Relaxed crystal structures

EuY (R3m), relaxed in r2SCAN:
{"group": "R3m", "cell": {"a": 3.731, "c": 54.627}, "sites": [["Eu", "3a", 0, 0, 0], ["Eu", "3a", 0, 0, 0.111], ["Eu", "3a", 0, 0, 0.5015], ["Y", "3a", 0, 0, 0.3882], ["Y", "3a", 0, 0, 0.6095], ["Y", "3a", 0, 0, 0.8913]]}

Eu (P63/mmc), relaxed in r2SCAN:
{"group": "P6_3/mmc", "cell": {"a": 3.942, "c": 6.344}, "sites": [["Eu", "2c", "1/3", "2/3", 0.25]]}

EuY (P-3m1), relaxed in r2SCAN:
{"group": "P-3m1", "cell": {"a": 3.76, "c": 12.039}, "sites": [["Eu", "2d", "1/3", "2/3", 0.1289], ["Y", "2d", "1/3", "2/3", 0.6166]]}

Y12Co5Hg (Immm), relaxed in r2SCAN:
{"group": "Immm", "cell": {"a": 9.424, "b": 9.51, "c": 9.891}, "sites": [["Y", "8l", 0, 0.1946, 0.2197], ["Y", "8m", 0.2994, 0, 0.3182], ["Y", "8n", 0.2847, 0.1816, 0], ["Co", "2a", 0, 0, 0], ["Co", "4g", 0, 0.381, 0], ["Co", "4j", 0.5, 0, 0.1088], ["Hg", "2c", 0.5, 0.5, 0]]}

Y12MgCo5 (Immm), relaxed in r2SCAN:
{"group": "Immm", "cell": {"a": 9.506, "b": 9.584, "c": 9.994}, "sites": [["Y", "8l", 0, 0.1964, 0.2894], ["Y", "8m", 0.3041, 0, 0.1841], ["Y", "8n", 0.2115, 0.3182, 0], ["Mg", "2a", 0, 0, 0], ["Co", "2c", 0.5, 0.5, 0], ["Co", "4h", 0, 0.3823, 0.5], ["Co", "4j", 0.5, 0, 0.3919]]}

SrY (P-3m1), relaxed in r2SCAN:
{"group": "P-3m1", "cell": {"a": 3.888, "c": 12.853}, "sites": [["Sr", "2d", "1/3", "2/3", 0.142], ["Y", "2d", "1/3", "2/3", 0.6075]]}
